Relaxed structures from a DFT study of N2H4 adsorbed on Mo(110) precovered with 5.3 Br per nm²

They can include metastable forms and reference structures, such as a clean host or a free molecule. Learned potentials proposed many of the starting structures, and made any amorphous part.

A slab (Br6H4Mo64N2), relaxed in rev-vdW-DF2 with the first 32 atoms held:
76
Lattice="10.9074 0 0 -3.6358 10.2836 0 0 0 22.5" pbc="T T F"
Mo 0 0 6
Mo 2.727 0 6
Mo 5.454 0 6
Mo 8.181 0 6
Mo -0.909 2.571 6
Mo 1.818 2.571 6
Mo 4.545 2.571 6
Mo 7.272 2.571 6
Mo -1.818 5.142 6
Mo 0.909 5.142 6
Mo 3.636 5.142 6
Mo 6.363 5.142 6
Mo -2.727 7.713 6
Mo 0 7.713 6
Mo 2.727 7.713 6
Mo 5.454 7.713 6
Mo 0.909 1.285 8.226
Mo 3.636 1.285 8.226
Mo 6.363 1.285 8.226
Mo 9.089 1.285 8.226
Mo 0 3.856 8.226
Mo 2.727 3.856 8.226
Mo 5.454 3.856 8.226
Mo 8.181 3.856 8.226
Mo -0.909 6.427 8.226
Mo 1.818 6.427 8.226
Mo 4.545 6.427 8.226
Mo 7.272 6.427 8.226
Mo -1.818 8.998 8.226
Mo 0.909 8.998 8.226
Mo 3.636 8.998 8.226
Mo 6.363 8.998 8.226
Mo 10.894 0.019 10.449
Mo 3.633 5.151 10.438
Mo 1.837 10.276 10.423
Mo 4.537 10.272 10.448
Mo 2.713 0.015 10.48
Mo -0.908 2.567 10.49
Mo 1.823 2.576 10.467
Mo 4.553 2.569 10.475
Mo 7.279 2.556 10.471
Mo -1.819 5.148 10.47
Mo 0.895 5.145 10.458
Mo 6.367 5.123 10.458
Mo -2.728 7.718 10.464
Mo 0.001 7.722 10.452
Mo 2.718 7.718 10.461
Mo 5.456 7.71 10.473
Mo 3.717 1.239 12.552
Mo 9.108 1.256 12.618
Mo 0.027 3.864 12.571
Mo 2.693 3.851 12.641
Mo 5.399 3.922 12.597
Mo 1.847 6.41 12.594
Mo 4.558 6.368 12.597
Mo 7.272 6.433 12.633
Mo 0.876 8.993 12.628
Mo 3.535 9.011 12.625
Mo 6.34 8.957 12.65
Mo -1.884 9.068 12.576
Mo 6.425 1.252 12.653
Mo 8.158 3.875 12.697
Mo -0.882 6.46 12.683
Mo 0.899 1.28 12.796
Br 2.67 2.211 14.753
Br 6.511 2.917 14.772
Br -1.086 4.718 14.787
N 7.029 6.901 14.847
Br 3.346 7.289 14.788
N 6.621 8.31 14.85
Br -0.641 8.406 14.82
Br 10.176 1.169 15.018
H 6.286 6.338 15.281
H 7.355 8.875 15.298
H 7.889 6.789 15.403
H 5.759 8.419 15.403

A slab (Br6H4Mo64N2), relaxed in rev-vdW-DF2 with the first 32 atoms held:
76
Lattice="10.9074 0 0 -3.6358 10.2836 0 0 0 22.5" pbc="T T F"
Mo 0 0 6
Mo 2.727 0 6
Mo 5.454 0 6
Mo 8.181 0 6
Mo -0.909 2.571 6
Mo 1.818 2.571 6
Mo 4.545 2.571 6
Mo 7.272 2.571 6
Mo -1.818 5.142 6
Mo 0.909 5.142 6
Mo 3.636 5.142 6
Mo 6.363 5.142 6
Mo -2.727 7.713 6
Mo 0 7.713 6
Mo 2.727 7.713 6
Mo 5.454 7.713 6
Mo 0.909 1.285 8.226
Mo 3.636 1.285 8.226
Mo 6.363 1.285 8.226
Mo 9.089 1.285 8.226
Mo 0 3.856 8.226
Mo 2.727 3.856 8.226
Mo 5.454 3.856 8.226
Mo 8.181 3.856 8.226
Mo -0.909 6.427 8.226
Mo 1.818 6.427 8.226
Mo 4.545 6.427 8.226
Mo 7.272 6.427 8.226
Mo -1.818 8.998 8.226
Mo 0.909 8.998 8.226
Mo 3.636 8.998 8.226
Mo 6.363 8.998 8.226
Mo 10.895 0.016 10.413
Mo 6.351 5.122 10.44
Mo 5.461 7.715 10.434
Mo 2.742 0.004 10.477
Mo 8.198 0.009 10.459
Mo -0.909 2.576 10.47
Mo 1.811 2.574 10.472
Mo 4.542 2.566 10.486
Mo 7.268 2.56 10.469
Mo 0.894 5.139 10.454
Mo 3.623 5.141 10.465
Mo 9.08 5.148 10.482
Mo -2.73 7.718 10.468
Mo 0.004 7.724 10.479
Mo 2.72 7.719 10.46
Mo 1.825 10.281 10.466
Mo -1.89 9.05 12.53
Mo 3.749 1.223 12.629
Mo 9.175 1.209 12.64
Mo 0.855 1.322 12.638
Mo 0.034 3.862 12.625
Mo 8.127 3.946 12.631
Mo 1.811 6.431 12.61
Mo 4.528 6.363 12.568
Mo 7.248 6.452 12.615
Mo 3.652 8.918 12.56
Mo 6.323 1.349 12.677
Mo 5.551 3.816 12.651
Mo 2.65 3.905 12.684
Mo -0.889 6.441 12.697
Mo 0.879 9.018 12.731
Mo 6.309 8.994 12.677
Br 2.342 1.938 14.753
Br -1.24 4.577 14.8
Br 4.415 4.813 14.816
N 6.991 6.984 14.812
Br 2.418 8.014 14.759
N 6.548 8.39 14.848
Br 7.771 1.198 14.903
Br -0.956 8.335 14.873
H 6.28 6.394 15.273
H 7.877 6.91 15.336
H 7.268 8.944 15.332
H 5.664 8.466 15.369

A slab (Br6H4Mo64N2), relaxed in rev-vdW-DF2 with the first 32 atoms held:
76
Lattice="10.9074 0 0 -3.6358 10.2836 0 0 0 22.5" pbc="T T F"
Mo 0 0 6
Mo 2.727 0 6
Mo 5.454 0 6
Mo 8.181 0 6
Mo -0.909 2.571 6
Mo 1.818 2.571 6
Mo 4.545 2.571 6
Mo 7.272 2.571 6
Mo -1.818 5.142 6
Mo 0.909 5.142 6
Mo 3.636 5.142 6
Mo 6.363 5.142 6
Mo -2.727 7.713 6
Mo 0 7.713 6
Mo 2.727 7.713 6
Mo 5.454 7.713 6
Mo 0.909 1.285 8.226
Mo 3.636 1.285 8.226
Mo 6.363 1.285 8.226
Mo 9.089 1.285 8.226
Mo 0 3.856 8.226
Mo 2.727 3.856 8.226
Mo 5.454 3.856 8.226
Mo 8.181 3.856 8.226
Mo -0.909 6.427 8.226
Mo 1.818 6.427 8.226
Mo 4.545 6.427 8.226
Mo 7.272 6.427 8.226
Mo -1.818 8.998 8.226
Mo 0.909 8.998 8.226
Mo 3.636 8.998 8.226
Mo 6.363 8.998 8.226
Mo 4.551 2.574 10.442
Mo 7.271 2.573 10.411
Mo -0.006 7.71 10.443
Mo 8.18 7.709 10.411
Mo 0.009 0.011 10.476
Mo 2.718 0.007 10.462
Mo 1.793 2.565 10.472
Mo 9.994 2.575 10.484
Mo -1.82 5.148 10.474
Mo 0.915 5.142 10.455
Mo 3.63 5.141 10.455
Mo 6.363 5.137 10.474
Mo 2.753 7.718 10.472
Mo 5.458 7.711 10.483
Mo 1.828 10.276 10.461
Mo 4.536 10.273 10.476
Mo 3.574 1.298 12.568
Mo 6.336 1.291 12.621
Mo 9.049 1.347 12.589
Mo 5.492 3.772 12.589
Mo 2.749 3.878 12.61
Mo 1.797 6.408 12.61
Mo -0.945 6.514 12.588
Mo 6.406 8.94 12.588
Mo -1.791 8.995 12.622
Mo 0.973 8.986 12.569
Mo 0.892 1.298 12.719
Mo 0.059 3.866 12.677
Mo 8.139 3.879 12.652
Mo 4.488 6.418 12.679
Mo 7.311 6.405 12.652
Mo 3.654 8.987 12.719
Br 2.299 0.221 14.765
Br -0.594 2.116 14.833
Br 4.26 4.494 14.813
Br 0.284 5.791 14.813
Br 5.141 8.167 14.831
Br 2.249 10.064 14.766
N 7.899 4.428 14.865
N 7.555 5.853 14.865
H 7.117 3.904 15.276
H 8.339 6.378 15.274
H 8.742 4.266 15.437
H 6.714 6.017 15.44

A slab (Br6H4Mo64N2), relaxed in rev-vdW-DF2 with the first 32 atoms held:
76
Lattice="10.9074 0 0 -3.6358 10.2836 0 0 0 22.5" pbc="T T F"
Mo 0 0 6
Mo 2.727 0 6
Mo 5.454 0 6
Mo 8.181 0 6
Mo -0.909 2.571 6
Mo 1.818 2.571 6
Mo 4.545 2.571 6
Mo 7.272 2.571 6
Mo -1.818 5.142 6
Mo 0.909 5.142 6
Mo 3.636 5.142 6
Mo 6.363 5.142 6
Mo -2.727 7.713 6
Mo 0 7.713 6
Mo 2.727 7.713 6
Mo 5.454 7.713 6
Mo 0.909 1.285 8.226
Mo 3.636 1.285 8.226
Mo 6.363 1.285 8.226
Mo 9.089 1.285 8.226
Mo 0 3.856 8.226
Mo 2.727 3.856 8.226
Mo 5.454 3.856 8.226
Mo 8.181 3.856 8.226
Mo -0.909 6.427 8.226
Mo 1.818 6.427 8.226
Mo 4.545 6.427 8.226
Mo 7.272 6.427 8.226
Mo -1.818 8.998 8.226
Mo 0.909 8.998 8.226
Mo 3.636 8.998 8.226
Mo 6.363 8.998 8.226
Mo 0.012 0.006 10.43
Mo 1.803 2.572 10.423
Mo 6.347 5.138 10.448
Mo 2.743 7.716 10.447
Mo 2.719 0.019 10.458
Mo 8.178 0.008 10.478
Mo -0.898 2.555 10.467
Mo 4.548 2.564 10.477
Mo 7.277 2.571 10.464
Mo 0.903 5.149 10.475
Mo 3.632 5.14 10.467
Mo -1.813 5.152 10.47
Mo -2.723 7.703 10.465
Mo -0.004 7.699 10.464
Mo 5.456 7.718 10.467
Mo 1.812 10.28 10.457
Mo -1.879 8.974 12.542
Mo 9.17 1.225 12.598
Mo 3.565 1.346 12.58
Mo 0.076 3.852 12.576
Mo 2.78 3.856 12.63
Mo 5.498 3.855 12.605
Mo 8.121 3.86 12.627
Mo 7.323 6.369 12.603
Mo 1.764 6.48 12.601
Mo 0.962 8.997 12.621
Mo 3.587 9.004 12.602
Mo 6.306 8.993 12.629
Mo 0.896 1.275 12.742
Mo 6.361 1.283 12.706
Mo -0.915 6.429 12.737
Mo 4.543 6.424 12.704
Br 4.671 0.371 14.77
Br 8.033 2.189 14.765
Br 4.248 4.58 14.795
Br 0.532 5.441 14.777
Br -2.377 7.504 14.77
Br 4.823 8.274 14.791
N 1.009 0.966 14.994
H 1.855 0.432 15.23
H 0.224 0.365 15.276
H 1.767 2.708 15.592
H 0.149 2.636 15.666
N 0.996 2.108 15.918

A slab (Br6H4Mo64N2), relaxed in rev-vdW-DF2 with the first 32 atoms held:
76
Lattice="10.9074 0 0 -3.6358 10.2836 0 0 0 22.5" pbc="T T F"
Mo 0 0 6
Mo 2.727 0 6
Mo 5.454 0 6
Mo 8.181 0 6
Mo -0.909 2.571 6
Mo 1.818 2.571 6
Mo 4.545 2.571 6
Mo 7.272 2.571 6
Mo -1.818 5.142 6
Mo 0.909 5.142 6
Mo 3.636 5.142 6
Mo 6.363 5.142 6
Mo -2.727 7.713 6
Mo 0 7.713 6
Mo 2.727 7.713 6
Mo 5.454 7.713 6
Mo 0.909 1.285 8.226
Mo 3.636 1.285 8.226
Mo 6.363 1.285 8.226
Mo 9.089 1.285 8.226
Mo 0 3.856 8.226
Mo 2.727 3.856 8.226
Mo 5.454 3.856 8.226
Mo 8.181 3.856 8.226
Mo -0.909 6.427 8.226
Mo 1.818 6.427 8.226
Mo 4.545 6.427 8.226
Mo 7.272 6.427 8.226
Mo -1.818 8.998 8.226
Mo 0.909 8.998 8.226
Mo 3.636 8.998 8.226
Mo 6.363 8.998 8.226
Mo 7.264 2.569 10.434
Mo 6.374 5.162 10.44
Mo 1.83 10.268 10.413
Mo 10.9 0.002 10.466
Mo -0.902 2.565 10.46
Mo 1.814 2.559 10.479
Mo 4.548 2.566 10.468
Mo -1.805 5.142 10.465
Mo 0.924 5.145 10.454
Mo 3.645 5.136 10.482
Mo -2.724 7.718 10.485
Mo 0.006 7.709 10.472
Mo 2.727 7.707 10.47
Mo 5.458 7.724 10.469
Mo -0.924 10.28 10.477
Mo 4.527 10.275 10.459
Mo 3.708 1.233 12.529
Mo 9.073 1.366 12.56
Mo 5.477 3.831 12.615
Mo 0.007 3.853 12.609
Mo 8.198 3.92 12.568
Mo 4.598 6.339 12.631
Mo 1.784 6.422 12.625
Mo 0.963 8.961 12.639
Mo -1.932 9.061 12.629
Mo 3.55 9.075 12.64
Mo 0.939 1.266 12.732
Mo 6.417 1.289 12.677
Mo 2.707 3.843 12.696
Mo -0.832 6.38 12.684
Mo 7.174 6.468 12.651
Mo 6.402 8.935 12.677
N 6.174 1.894 14.848
Br -0.6 2.271 14.759
N 5.733 3.3 14.813
Br 8.31 5.47 14.816
Br 3.057 5.705 14.801
Br -0.525 8.346 14.753
Br 2.773 1.943 14.873
Br 4.955 9.086 14.902
H 5.453 1.34 15.33
H 4.846 3.374 15.337
H 6.443 3.889 15.274
H 7.057 1.817 15.372

A slab (Br6Mo64), relaxed in rev-vdW-DF2 with the first 32 atoms held:
70
Lattice="10.9074 0 0 -3.6358 10.2836 0 0 0 22.5" pbc="T T F"
Mo 0 0 6
Mo 2.727 0 6
Mo 5.454 0 6
Mo 8.181 0 6
Mo -0.909 2.571 6
Mo 1.818 2.571 6
Mo 4.545 2.571 6
Mo 7.272 2.571 6
Mo -1.818 5.142 6
Mo 0.909 5.142 6
Mo 3.636 5.142 6
Mo 6.363 5.142 6
Mo -2.727 7.713 6
Mo 0 7.713 6
Mo 2.727 7.713 6
Mo 5.454 7.713 6
Mo 0.909 1.285 8.226
Mo 3.636 1.285 8.226
Mo 6.363 1.285 8.226
Mo 9.089 1.285 8.226
Mo 0 3.856 8.226
Mo 2.727 3.856 8.226
Mo 5.454 3.856 8.226
Mo 8.181 3.856 8.226
Mo -0.909 6.427 8.226
Mo 1.818 6.427 8.226
Mo 4.545 6.427 8.226
Mo 7.272 6.427 8.226
Mo -1.818 8.998 8.226
Mo 0.909 8.998 8.226
Mo 3.636 8.998 8.226
Mo 6.363 8.998 8.226
Mo 8.185 0.024 10.446
Mo 10.886 0.009 10.416
Mo 5.45 7.733 10.421
Mo -0.904 2.575 10.462
Mo 1.811 2.569 10.474
Mo 4.538 2.573 10.489
Mo 7.266 2.559 10.455
Mo -1.811 5.128 10.466
Mo 0.896 5.136 10.458
Mo 6.354 5.145 10.464
Mo 3.625 5.152 10.477
Mo -2.712 7.699 10.471
Mo 0.009 7.723 10.494
Mo 2.723 7.721 10.473
Mo -0.895 10.279 10.488
Mo 1.829 10.282 10.458
Mo 3.752 1.2 12.627
Mo 9.163 1.224 12.616
Mo 0.849 1.311 12.645
Mo 5.563 3.806 12.633
Mo 0.04 3.856 12.621
Mo 8.142 3.932 12.611
Mo 1.823 6.402 12.604
Mo 7.214 6.469 12.559
Mo 3.664 8.944 12.555
Mo -1.958 9.038 12.555
Mo 6.348 8.977 12.593
Mo 6.32 1.35 12.674
Mo 2.662 3.915 12.718
Mo -0.907 6.414 12.727
Mo 4.569 6.41 12.652
Mo 0.866 8.999 12.762
Br 2.341 1.939 14.732
Br 2.456 7.953 14.725
Br -1.27 4.572 14.767
Br 4.428 4.787 14.767
Br -0.908 8.251 14.759
Br 7.757 1.078 14.86
